Relaxed structures from a DFT study of Si on Al's site in a stack of amorphous Al2O3 between Mo(110) electrodes with 6.2 more O per nm²

They can include metastable forms and reference structures, such as a clean host or a free molecule. Learned potentials proposed many of the starting structures, and made any amorphous part.

A periodic cell (Al65Mo80O113Si), relaxed in r2SCAN:
259
Lattice="10.3305 0 0 -0.961 10.8722 0 -0.2995 -0.2662 28.168" pbc="T T T"
Mo 1.638 2.425 0.013
Mo 9.397 2.941 0.023
Mo 6.525 3.805 0.03
Mo 8.812 5.798 0.03
Mo 6.904 1.093 0.12
Mo 4.274 1.656 0.119
Mo 1.082 5.249 0.108
Mo 3.436 9.9 0.061
Mo 0.851 10.584 0.104
Mo 3.589 7.217 0.192
Mo -0.435 9.539 2.139
Mo 7.288 10.141 2.133
Mo 2.96 0.688 2.222
Mo 7.965 1.99 2.22
Mo 2.698 3.415 2.181
Mo 7.713 4.759 2.196
Mo 2.452 6.117 2.229
Mo -0.198 6.855 2.23
Mo 7.474 7.494 2.178
Mo 4.861 8.143 2.203
Mo 0.311 1.371 2.257
Mo 5.332 2.696 2.264
Mo 0.025 4.055 2.251
Mo 5.087 5.421 2.262
Mo 2.178 8.849 2.286
Mo 4.642 10.802 2.26
Mo 9.421 0.345 4.432
Mo 6.308 6.461 4.418
Mo 1.017 7.824 4.424
Mo 8.688 8.514 4.435
Mo 6.815 1 4.463
Mo 4.149 1.691 4.474
Mo 1.505 2.376 4.455
Mo 9.181 3.079 4.462
Mo 6.558 3.707 4.472
Mo 3.902 4.422 4.459
Mo 1.249 5.118 4.466
Mo 8.933 5.785 4.464
Mo 3.657 7.145 4.477
Mo 6.062 9.182 4.472
Mo 3.438 9.847 4.468
Mo 0.777 10.524 4.456
Mo 5.076 5.397 6.646
Mo 7.502 7.493 6.643
Mo -0.41 9.529 6.608
Mo 2.972 0.657 6.721
Mo 0.307 1.339 6.664
Mo 8.002 2.007 6.737
Mo 5.372 2.678 6.677
Mo 2.683 3.386 6.671
Mo 0.044 4.071 6.693
Mo 7.712 4.769 6.659
Mo 2.452 6.094 6.691
Mo -0.203 6.794 6.704
Mo 4.892 8.106 6.722
Mo 2.248 8.818 6.721
Mo 5.645 -0.057 6.805
Mo 7.286 10.184 6.752
Mo 9.139 3.117 8.748
Mo 8.879 5.851 8.797
Mo 6.194 6.21 8.801
Mo 1.035 7.93 8.81
Mo 9.566 0.261 8.907
Mo 4.144 1.639 8.854
Mo 1.496 2.362 8.906
Mo 6.63 3.586 8.937
Mo 3.954 4.25 8.862
Mo 1.267 5.107 8.912
Mo 8.885 8.568 8.852
Mo 0.842 10.509 8.897
Mo 6.128 8.883 8.985
Mo 3.573 9.696 8.967
Mo 6.76 0.996 9.053
Mo 3.645 7.121 9.051
O 7.516 7.418 10.063
O 2.572 1.124 10.216
O 6.93 10.483 10.242
O 4.981 0.377 10.266
O -0.121 2.177 10.278
O 2.297 3.856 10.259
O 4.596 5.717 10.263
O 1.72 6.692 10.335
O -0.206 5.27 10.375
O 4.595 8.515 10.541
O 6.571 4.296 10.972
Si 0.285 6.556 11.423
Al 3.676 0.38 11.582
O 7.204 1.586 11.685
Al 2.737 3.263 11.825
Al 5.292 5.197 11.839
Al 7.62 7.295 11.827
Al 8.098 0.131 11.959
Al -0.102 2.225 12.046
Al 7.322 3.208 12.117
O 0.472 8.143 12.063
O 3.971 2.058 12.18
O 9.029 6.346 12.219
O 9.846 0.506 12.29
O 5.953 6.824 12.32
O 8.065 8.95 12.306
O 1.258 10.427 12.328
Al 4.641 8.184 12.394
Al -0.449 9.8 12.416
O 9.027 3.464 12.542
O 3.671 4.624 12.623
O 3.669 9.949 12.631
O 0.915 5.615 12.699
O 3.106 7.336 12.715
Al 2.033 8.841 12.809
O 1.392 2.794 12.889
O 6.045 3.876 13.332
Al 9.577 4.959 13.404
Al 2.538 5.816 13.407
O 6.565 10.533 13.621
Al 4.694 2.659 13.668
Al 7.786 9.337 14.059
Al 4.764 10.47 14.097
O 5.04 8.601 14.165
O 5.617 1.374 14.331
O -0.797 9.618 14.253
O 8.13 5.392 14.397
O 1.741 8.627 14.521
Al 1.739 3.24 14.757
O 0.083 4.136 14.814
O 3.381 2.51 14.869
Al 6.753 4.362 14.936
O 2.262 5.115 15.012
O 7.411 7.964 15.037
O 7.99 3.091 15.435
O -0.194 6.959 15.41
Al 0.17 8.729 15.457
Al 8.394 6.615 15.595
O 3.678 10.497 15.583
O 5.896 5.88 15.666
Al 5.624 7.741 15.656
Al 2.837 9.027 15.854
Al 4.683 1.493 15.977
O 5.559 3.408 16.107
Al 0.808 5.605 16.109
O 0.961 2.346 16.214
Al 9.604 3.2 16.26
O 3.902 7.724 16.348
O 1.367 9.305 16.78
Al 7.11 2.657 16.922
O 6.339 9.129 17
O 9.211 9.143 16.98
O 6.173 1.144 17.087
O -0.434 4.743 17.161
Al 5.577 4.98 17.246
O 8.102 6.678 17.319
O 1.713 6.435 17.432
O 3.484 1.397 17.469
O 8.769 2.152 17.587
Al 1.748 1.737 17.662
Al 7.787 8.372 17.687
O 7.128 4.261 17.807
Al 3.569 6.719 17.775
O 3.859 4.842 17.912
Al 5.704 10.518 17.9
Al 0.207 9.601 17.998
O 5.427 6.66 18.121
Al 8.686 5.273 18.501
O 1.162 0.35 18.609
O 4.2 9.927 18.584
Al 4.177 0.509 18.845
O 1.679 3.004 18.924
Al 1.134 6.857 19.072
O 7.568 0.34 19.294
Al 8.481 1.96 19.322
Al 2.966 4.182 19.251
O 2.954 7.602 19.268
O 0.33 8.62 19.44
O -0.525 6.426 19.484
O 7.571 8.23 19.483
Al 6.271 6.883 19.638
O 9.269 3.817 19.705
O 7.463 5.676 19.913
O 2.198 10.362 19.89
O 5.121 1.364 19.98
O 2.04 5.502 20.029
Al 0.441 3.057 20.192
Al 3.402 9.109 20.153
O 9.962 1.441 20.315
O 7.163 2.76 20.276
Al 9.17 7.924 20.396
Al 0.55 10.671 20.443
O 3.803 3.523 20.651
Al 6.491 0.4 20.796
O 4.919 6.649 20.754
Al 7.743 4.312 20.939
Al 5.46 2.811 21.042
Al 3.151 6.554 20.978
O 4.766 9.65 21.16
O -0.866 9.795 21.273
O 2.597 8.103 21.678
Al 9.515 0.484 21.831
O 1.967 0.769 21.81
O 1.108 3.536 21.794
O 6.11 4.395 21.866
O 6.93 10.571 21.929
O 6.055 1.538 22.207
Al 2.892 3.791 22.214
O 9.064 7.53 22.186
O 8.875 4.707 22.282
O 3.443 5.483 22.414
Al 5.314 5.918 22.426
O 8.932 2.108 22.452
Al 5.881 9.201 22.468
O 6.265 7.49 22.672
Al -0.355 3.463 22.832
Al -1.002 9.142 23.143
Al 2.978 0.863 23.198
Al 7.396 1.928 23.231
O 3.658 2.552 23.204
Al 8.92 6.133 23.287
Al 2.203 8.525 23.344
O -0.122 0.109 23.477
O 2.828 10.16 23.66
O 0.504 8.551 23.874
O 5.345 9.222 24.172
O 7.127 3.301 24.303
O 0.033 5.767 24.277
O 5.151 5.904 24.323
O 7.914 8.977 24.331
O 0.146 3.006 24.414
O 7.606 6.13 24.438
O 7.392 0.841 24.61
O 2.51 7.284 24.597
Al 6.591 7.675 24.557
Al 0.474 1.241 24.747
O 2.204 1.291 24.754
O 2.565 4.305 24.85
Al 6.455 4.789 25.048
Al 3.493 5.845 25.045
Al 4.118 10.258 24.952
Al 3.542 2.649 25.153
Al 0.691 7.243 25.208
O 4.849 1.124 25.283
Al 7.517 10.489 25.254
Al 0.827 4.436 25.356
Al 6.302 2.141 25.477
O 5.121 3.56 25.679
O 9.902 0.406 25.995
O 6.578 7.724 26.45
O 1.193 5.953 26.451
O -0.376 8.055 26.457
O 4.123 9.432 26.497
O 7.02 4.971 26.807
O 4.058 5.867 26.76
O 7.289 2.296 26.945
O 0.356 3.467 26.855
O 6.755 10.395 26.915
O 2.985 2.625 26.954
Mo 8.37 7.902 27.88
Mo 5.872 6.343 27.968
Mo 5.669 8.91 27.981
Mo 9.378 0.247 28.081
Mo 3.814 4.22 28.164
Mo 0.684 7.512 28.164

A periodic cell (Al65Mo80O113Si), relaxed in r2SCAN:
259
Lattice="10.3305 0 0 -0.961 10.8722 0 -0.2995 -0.2662 28.168" pbc="T T T"
Mo 1.637 2.418 0.003
Mo 9.395 2.937 0.017
Mo 6.526 3.8 0.033
Mo 8.812 5.794 0.022
Mo 6.897 1.086 0.113
Mo 4.268 1.647 0.094
Mo 1.079 5.244 0.1
Mo 3.433 9.895 0.057
Mo 0.841 10.574 0.097
Mo 3.582 7.208 0.183
Mo -0.441 9.524 2.122
Mo 7.277 10.131 2.131
Mo 2.95 0.676 2.213
Mo 0.303 1.353 2.247
Mo 7.958 1.98 2.21
Mo 2.692 3.398 2.166
Mo 0.02 4.038 2.243
Mo 7.705 4.748 2.188
Mo 2.443 6.107 2.216
Mo -0.207 6.839 2.218
Mo 7.468 7.485 2.166
Mo 4.851 8.133 2.194
Mo 4.63 10.791 2.24
Mo 5.325 2.686 2.252
Mo 5.079 5.414 2.252
Mo 2.168 8.838 2.279
Mo 9.42 0.325 4.409
Mo 9.176 3.061 4.444
Mo 6.542 3.698 4.444
Mo 3.892 4.41 4.44
Mo 1.244 5.104 4.448
Mo 6.295 6.453 4.413
Mo 1.006 7.812 4.411
Mo 8.683 8.499 4.415
Mo 6.812 1.001 4.462
Mo 4.141 1.675 4.459
Mo 1.494 2.365 4.454
Mo 8.929 5.767 4.451
Mo 3.649 7.141 4.463
Mo 6.059 9.184 4.452
Mo 3.435 9.834 4.461
Mo 0.763 10.515 4.451
Mo 2.672 3.368 6.646
Mo 7.708 4.726 6.649
Mo 5.069 5.378 6.609
Mo 7.479 7.484 6.606
Mo -0.409 9.513 6.606
Mo 2.965 0.644 6.709
Mo 0.281 1.329 6.679
Mo 7.976 1.968 6.689
Mo 5.359 2.667 6.662
Mo 0.027 4.042 6.692
Mo 2.433 6.068 6.674
Mo -0.214 6.778 6.677
Mo 4.861 8.089 6.732
Mo 2.222 8.804 6.702
Mo 7.263 10.159 6.726
Mo 4.658 10.799 6.789
Mo 8.828 5.833 8.716
Mo 4.136 1.62 8.834
Mo 9.153 3.103 8.846
Mo 3.896 4.289 8.832
Mo 6.219 6.224 8.762
Mo 1.024 7.839 8.827
Mo 8.905 8.552 8.816
Mo 9.531 0.293 8.925
Mo 1.545 2.303 8.876
Mo 6.604 3.571 8.872
Mo 1.251 5.072 8.883
Mo 3.71 7.137 8.899
Mo 0.862 10.437 8.894
Mo 6.791 0.983 9.044
Mo 6.234 8.963 8.96
Mo 3.554 9.69 8.957
O -0.497 4.649 9.99
O 7.475 7.493 10.05
O 4.995 0.378 10.25
O 2.577 1.088 10.211
O 4.557 5.752 10.218
O -0.087 2.034 10.268
O 2.262 3.827 10.255
O 6.93 10.515 10.312
O 1.263 6.56 10.48
O 4.571 8.522 10.502
O 6.565 4.348 10.942
Al 3.685 0.41 11.563
O 7.143 1.616 11.748
Si 0.252 6.755 11.717
Al 2.745 3.294 11.822
Al 5.264 5.237 11.778
Al 7.593 7.339 11.792
Al 8.068 0.195 12.01
Al -0.085 2.236 12.03
O 9.021 6.303 12.037
Al 7.305 3.252 12.078
O 3.98 2.092 12.165
O 5.936 6.848 12.294
Al 4.615 8.203 12.348
O 0.441 8.262 12.295
O 9.818 0.55 12.373
O 8.109 8.931 12.372
O 1.269 10.516 12.404
O 9.024 3.46 12.519
Al -0.445 9.907 12.53
O 3.646 4.684 12.599
O 3.673 9.978 12.638
O 3.056 7.383 12.719
O 0.845 5.684 12.849
O 1.391 2.838 12.884
Al 2.066 8.95 12.908
O 6.038 3.893 13.324
Al 9.575 4.887 13.439
Al 2.544 5.849 13.445
Al 4.718 2.65 13.661
O 6.564 10.538 13.654
O 5.032 8.597 14.149
Al 7.787 9.35 14.097
Al 4.768 10.467 14.117
O 5.623 1.372 14.347
O 8.137 5.433 14.348
O -0.809 9.688 14.345
O 1.753 8.673 14.596
Al 1.751 3.241 14.773
O 0.084 4.107 14.831
O 3.394 2.519 14.859
Al 6.749 4.382 14.92
O 2.263 5.12 15.037
O 7.412 7.971 15.06
O 7.996 3.14 15.442
O -0.19 6.98 15.432
Al 0.169 8.757 15.518
Al 8.398 6.62 15.602
Al 5.622 7.748 15.647
O 3.695 10.504 15.609
O 5.912 5.889 15.666
Al 2.847 9.051 15.933
Al 4.693 1.509 15.988
O 5.561 3.422 16.106
Al 0.814 5.625 16.133
O 0.975 2.345 16.23
Al 9.614 3.2 16.28
O 3.911 7.726 16.36
O 1.374 9.321 16.847
Al 7.113 2.678 16.922
O 6.34 9.143 17.003
O 9.216 9.141 17.021
O 6.182 1.164 17.091
O -0.429 4.753 17.164
Al 5.585 4.988 17.252
O 8.101 6.678 17.324
O 1.721 6.45 17.447
O 3.489 1.407 17.477
O 8.77 2.158 17.585
Al 1.755 1.741 17.682
Al 7.777 8.371 17.698
O 7.128 4.267 17.821
Al 3.58 6.723 17.792
O 3.865 4.849 17.922
Al 5.703 10.533 17.902
Al 0.201 9.61 18.047
O 5.438 6.665 18.128
Al 8.688 5.279 18.512
O 1.165 0.362 18.638
O 4.193 9.936 18.575
Al 4.175 0.515 18.856
O 1.68 3.015 18.933
Al 1.139 6.868 19.088
O 7.569 0.348 19.295
Al 8.48 1.97 19.325
Al 2.969 4.191 19.263
O 2.962 7.61 19.275
O -0.523 6.434 19.482
O 7.57 8.233 19.492
O 0.34 8.621 19.477
O 9.271 3.823 19.702
Al 6.274 6.887 19.651
O 7.468 5.683 19.922
O 2.203 10.368 19.905
O 5.122 1.37 19.985
O 2.043 5.513 20.037
Al 0.44 3.064 20.2
Al 3.404 9.114 20.162
O 9.956 1.452 20.32
O 7.161 2.766 20.279
Al 9.169 7.925 20.408
Al 0.557 10.675 20.468
O 3.802 3.529 20.662
Al 6.495 0.408 20.8
O 4.918 6.646 20.756
Al 7.74 4.315 20.947
Al 3.153 6.559 20.99
Al 5.457 2.816 21.052
O 4.776 9.653 21.155
O -0.868 9.805 21.28
O 2.603 8.11 21.683
Al 9.515 0.492 21.836
O 1.966 0.781 21.822
O 1.108 3.545 21.8
O 6.109 4.399 21.872
O 6.93 10.579 21.929
O 6.056 1.542 22.21
Al 2.89 3.796 22.231
O 9.066 7.534 22.189
O 8.876 4.713 22.28
O 3.446 5.489 22.423
Al 5.317 5.923 22.431
O 8.931 2.115 22.454
Al 5.887 9.204 22.469
O 6.272 7.493 22.663
Al -0.357 3.47 22.837
Al -1.003 9.148 23.149
Al 2.981 0.866 23.206
Al 7.397 1.93 23.235
O 3.665 2.55 23.204
Al 8.921 6.137 23.288
Al 2.206 8.532 23.349
O -0.124 0.114 23.48
O 2.832 10.165 23.66
O 0.506 8.556 23.871
O 5.341 9.217 24.167
O 7.137 3.302 24.305
O 0.036 5.767 24.27
O 5.155 5.92 24.322
O 7.908 8.98 24.326
O 0.145 3.008 24.413
O 7.605 6.131 24.434
O 7.381 0.837 24.607
O 2.512 7.286 24.594
Al 6.586 7.672 24.556
Al 0.473 1.245 24.75
O 2.202 1.295 24.754
O 2.562 4.307 24.83
Al 6.455 4.789 25.045
Al 3.493 5.846 25.04
Al 4.122 10.257 24.955
Al 3.541 2.654 25.149
Al 0.693 7.243 25.204
O 4.844 1.121 25.294
Al 7.511 10.49 25.252
Al 0.828 4.437 25.354
Al 6.296 2.144 25.475
O 5.114 3.564 25.649
O 9.894 0.41 25.992
O 1.197 5.948 26.441
O 6.577 7.72 26.444
O -0.371 8.058 26.446
O 4.12 9.421 26.492
O 0.355 3.462 26.847
O 7.012 4.967 26.801
O 4.058 5.862 26.753
O 7.283 2.294 26.941
O 2.98 2.629 26.942
O 6.746 10.391 26.906
Mo 8.374 7.898 27.873
Mo 5.869 6.337 27.961
Mo 5.669 8.905 27.974
Mo 9.372 0.238 28.076
Mo 3.813 4.218 28.158
Mo 0.684 7.505 28.154

A periodic cell (Al65Mo80O113Si), relaxed in r2SCAN:
259
Lattice="10.3305 0 0 -0.961 10.8722 0 -0.2995 -0.2662 28.168" pbc="T T T"
Mo 1.659 2.416 0.004
Mo 9.417 2.927 0.022
Mo 6.564 3.801 0.045
Mo 8.834 5.793 0.016
Mo 6.92 1.082 0.114
Mo 4.308 1.653 0.097
Mo 1.106 5.245 0.101
Mo 3.461 9.894 0.059
Mo 0.874 10.58 0.105
Mo 3.601 7.208 0.184
Mo -0.414 9.526 2.132
Mo 7.309 10.13 2.125
Mo 2.978 0.674 2.218
Mo 0.335 1.355 2.244
Mo 7.999 1.981 2.219
Mo 2.726 3.4 2.163
Mo 0.056 4.045 2.238
Mo 7.736 4.751 2.184
Mo 5.114 5.412 2.242
Mo 2.478 6.111 2.217
Mo -0.176 6.841 2.219
Mo 7.499 7.485 2.167
Mo 4.884 8.132 2.195
Mo 5.356 2.682 2.253
Mo 2.201 8.84 2.274
Mo 4.668 10.795 2.253
Mo 9.455 0.332 4.434
Mo 1.527 2.375 4.446
Mo 9.206 3.06 4.432
Mo 3.93 4.417 4.444
Mo 1.276 5.107 4.445
Mo 8.967 5.773 4.448
Mo 6.331 6.457 4.414
Mo 1.044 7.819 4.418
Mo 8.714 8.507 4.416
Mo 0.803 10.525 4.443
Mo 6.841 0.986 4.452
Mo 4.176 1.674 4.458
Mo 6.583 3.7 4.458
Mo 3.703 7.145 4.456
Mo 6.101 9.179 4.47
Mo 3.462 9.832 4.458
Mo 5.403 2.668 6.644
Mo 2.721 3.366 6.635
Mo 7.749 4.748 6.632
Mo 5.106 5.383 6.624
Mo 7.526 7.454 6.645
Mo -0.368 9.533 6.634
Mo 3.005 0.653 6.697
Mo 0.341 1.336 6.675
Mo 8.027 1.998 6.721
Mo 0.067 4.079 6.676
Mo 2.465 6.061 6.665
Mo -0.198 6.813 6.675
Mo 2.277 8.821 6.675
Mo 7.313 10.154 6.746
Mo 5.667 -0.056 6.793
Mo 4.909 8.097 6.751
Mo 9.13 3.111 8.747
Mo 1.273 5.063 8.735
Mo 4.121 1.654 8.82
Mo 3.996 4.273 8.793
Mo 8.937 5.915 8.8
Mo 6.327 6.219 8.758
Mo 8.989 8.703 8.81
Mo 1.473 2.339 8.866
Mo 6.641 3.619 8.926
Mo 1.27 7.77 8.866
Mo 9.468 0.356 9.036
Mo 6.774 0.977 9.008
Mo 3.691 7.184 8.953
Mo 6.322 8.996 8.988
Mo 3.545 9.713 8.971
Mo 0.915 10.391 8.95
O 7.62 7.397 10.053
O 4.989 0.416 10.238
O 2.563 1.164 10.202
O 2.263 3.905 10.206
O 4.552 5.785 10.189
O 0.308 6.317 10.246
O -0.123 2.122 10.286
O -0.683 10.03 10.368
O 6.869 10.602 10.356
O 4.622 8.551 10.479
O 6.518 4.368 10.965
Al 3.659 0.428 11.544
Al 2.714 3.307 11.77
Al 5.201 5.26 11.769
Si 0.075 6.724 11.778
Al 7.503 7.355 11.806
O 7.051 1.658 11.859
Al 7.996 0.253 12.075
Al -0.132 2.271 12.056
Al 7.255 3.291 12.12
O 0.428 8.243 12.128
O 3.948 2.111 12.153
O 8.889 6.318 12.232
Al -0.519 9.961 12.235
O 5.863 6.863 12.288
Al 4.568 8.233 12.337
O 7.994 8.955 12.322
O 9.726 0.631 12.448
O 1.245 10.522 12.36
O 8.992 3.536 12.48
O 3.598 4.707 12.565
O 3.001 7.386 12.619
O 3.65 9.982 12.612
O 0.813 5.677 12.794
Al 2.005 8.959 12.845
O 1.367 2.873 12.859
O 5.986 3.918 13.353
Al 2.508 5.874 13.416
Al 9.503 4.899 13.5
Al 4.685 2.647 13.652
O 6.518 10.525 13.699
O 4.946 8.585 14.15
Al 7.794 9.356 14.059
Al 4.725 10.465 14.124
O -0.802 9.643 14.214
O 5.577 1.372 14.357
O 8.085 5.399 14.439
O 1.734 8.611 14.53
Al 1.725 3.253 14.754
O 0.053 4.102 14.827
O 3.363 2.54 14.853
Al 6.694 4.37 14.961
O 2.216 5.147 15.006
O 7.369 7.978 15.026
O 7.959 3.104 15.445
O -0.23 6.973 15.404
Al 0.138 8.761 15.429
Al 8.353 6.644 15.615
Al 5.584 7.753 15.638
O 3.64 10.501 15.602
O 5.859 5.894 15.687
Al 2.808 9.028 15.878
Al 4.658 1.51 15.989
O 5.528 3.417 16.137
Al 0.782 5.635 16.131
O 0.951 2.357 16.222
Al 9.581 3.194 16.282
O 3.877 7.73 16.367
O 1.322 9.325 16.768
Al 7.084 2.666 16.934
O 6.302 9.133 17.005
O 9.165 9.16 16.976
O 6.147 1.153 17.097
O -0.456 4.754 17.162
Al 5.555 4.995 17.272
O 8.077 6.694 17.335
O 1.69 6.455 17.443
O 3.464 1.411 17.476
O 8.745 2.155 17.594
Al 1.729 1.746 17.669
Al 7.75 8.388 17.7
O 7.11 4.272 17.817
Al 3.553 6.729 17.795
O 3.832 4.854 17.923
Al 5.676 10.525 17.904
Al 0.167 9.608 17.992
O 5.406 6.665 18.145
Al 8.664 5.281 18.513
O 1.138 0.357 18.608
O 4.171 9.935 18.588
Al 4.153 0.517 18.852
O 1.659 3.011 18.933
Al 1.109 6.87 19.083
O 7.547 0.345 19.296
Al 8.463 1.965 19.331
Al 2.944 4.191 19.264
O 2.932 7.611 19.279
O 0.303 8.615 19.422
O -0.546 6.424 19.497
O 7.549 8.239 19.496
O 9.248 3.815 19.707
Al 6.253 6.893 19.658
O 7.442 5.68 19.924
O 2.169 10.369 19.894
O 5.096 1.367 19.992
O 2.018 5.512 20.038
Al 0.422 3.066 20.201
Al 3.376 9.118 20.162
O 9.951 1.442 20.319
O 7.141 2.762 20.282
Al 1.485 -0.171 20.441
Al 9.155 7.933 20.4
O 3.783 3.532 20.661
Al 6.472 0.403 20.8
O 4.896 6.652 20.764
Al 7.72 4.314 20.948
Al 3.129 6.561 20.989
Al 5.435 2.812 21.058
O 4.752 9.651 21.159
O -0.875 9.8 21.268
O 2.579 8.113 21.681
Al 9.5 0.484 21.834
O 1.95 0.784 21.812
O 1.09 3.544 21.802
O 6.09 4.395 21.876
O 6.916 10.571 21.927
O 6.041 1.535 22.213
Al 2.874 3.799 22.229
O 9.062 7.535 22.187
O 8.859 4.709 22.283
O 3.426 5.491 22.424
Al 5.301 5.923 22.43
O 8.917 2.107 22.452
Al 5.872 9.196 22.461
O 6.269 7.488 22.658
Al -0.375 3.466 22.838
Al -1.008 9.143 23.145
Al 2.971 0.867 23.193
Al 7.384 1.92 23.236
O 3.658 2.551 23.195
Al 8.915 6.137 23.285
Al 2.197 8.536 23.349
O -0.133 0.109 23.476
O 2.827 10.169 23.656
O 0.499 8.557 23.876
O 5.333 9.208 24.161
O 7.131 3.295 24.306
O 0.029 5.767 24.272
O 5.149 5.918 24.32
O 7.907 8.976 24.328
O 0.136 3.008 24.414
O 7.601 6.13 24.433
O 7.373 0.828 24.611
O 2.508 7.29 24.593
Al 6.582 7.672 24.552
Al 0.47 1.245 24.742
O 2.199 1.297 24.746
O 2.563 4.304 24.831
Al 4.123 10.259 24.949
Al 6.453 4.788 25.042
Al 3.488 5.847 25.039
Al 3.543 2.649 25.143
Al 0.692 7.242 25.203
O 4.842 1.124 25.291
Al 0.829 4.435 25.35
Al 7.516 10.488 25.251
Al 6.296 2.143 25.484
O 5.112 3.566 25.654
O 9.897 0.413 25.988
O 1.208 5.949 26.436
O 6.586 7.718 26.445
O -0.366 8.054 26.455
O 4.134 9.421 26.487
O 0.377 3.462 26.85
O 7.028 4.961 26.797
O 4.07 5.865 26.75
O 7.301 2.289 26.941
O 2.998 2.62 26.943
O 6.767 10.385 26.912
Mo 8.384 7.897 27.876
Mo 5.887 6.327 27.96
Mo 5.683 8.901 27.975
Mo 9.402 0.233 28.073
Mo 3.85 4.21 28.139
Mo 0.702 7.502 28.158
